Relaxed point defects in Sc6RuSn2 (P-62m)

Each is one defect in a periodic cell, named by the atoms that it adds and removes. Nearby atoms may have rearranged, and its site needn't be the most stable one. Unless it was free, the lattice is the bulk crystal's, which may come from another functional.

One interstitial N atom (NRu6Sc36Sn12, net moment 5.8 μB), relaxed in r2SCAN with the lattice free:
55
Lattice="7.6874 0.0341 7.8842 -3.8141 6.6745 7.8843 -3.8695 -6.7023 7.8803" pbc="T T T"
Sc 1.776 0.046 2.252
Sc -0.846 1.56 2.252
Ru -0.385 -0.67 3.902
N 0.672 1.161 3.901
Sc 1.779 0.059 5.558
Sc -0.836 1.569 5.558
Sc -0.968 -1.68 6.111
Sc 1.57 -2.592 7.783
Sc -3.027 0.063 7.783
Sc 4.546 0.101 7.828
Ru 0.092 0.157 7.777
Sc 1.51 2.613 7.829
Sc -2.183 3.985 7.829
Ru -3.787 -6.561 7.89
Sc -2.406 -4.17 7.908
Sn 3.794 -2.224 9.727
Sc -0.913 -1.584 9.664
Sn -3.821 2.172 9.727
Sn 0.003 -4.456 9.787
Sn -3.858 -2.227 9.787
Sc 1.813 0.022 9.854
Sc -0.885 1.579 9.854
Sn 3.86 2.198 9.9
Sn -0.024 4.44 9.9
Sc -2.176 -3.771 11.764
Sc 1.488 -2.643 11.763
Ru -0.097 -0.17 11.774
Sc 4.568 -0.199 11.804
Sc -3.031 -0.035 11.762
Sc -2.454 3.856 11.804
Sc 1.549 2.679 11.853
Sc 2.922 -5.075 13.721
Sn -0.01 -4.459 13.744
Sn -3.854 -2.239 13.744
Sc -5.854 -0.008 13.721
Sn 3.889 2.238 13.718
Sn -0.004 4.485 13.718
Sn 3.776 -2.254 13.845
Sc -0.933 -1.619 13.842
Sc 1.801 0.011 13.779
Sc -0.888 1.564 13.779
Sn -3.837 2.141 13.845
Sc 2.958 5.12 13.831
Sc 1.528 2.645 15.667
Sc 1.504 -2.742 15.799
Sc -3.124 -0.07 15.8
Ru -0.075 -0.132 15.767
Sc 2.924 5.063 17.429
Sc -0.952 -1.651 17.718
Sc 1.821 0.042 17.68
Sc -0.872 1.597 17.68
Sc 1.675 2.899 19.627
Sc 1.471 -2.556 19.67
Ru -0.028 -0.053 19.668
Sc -2.947 -0.006 19.67
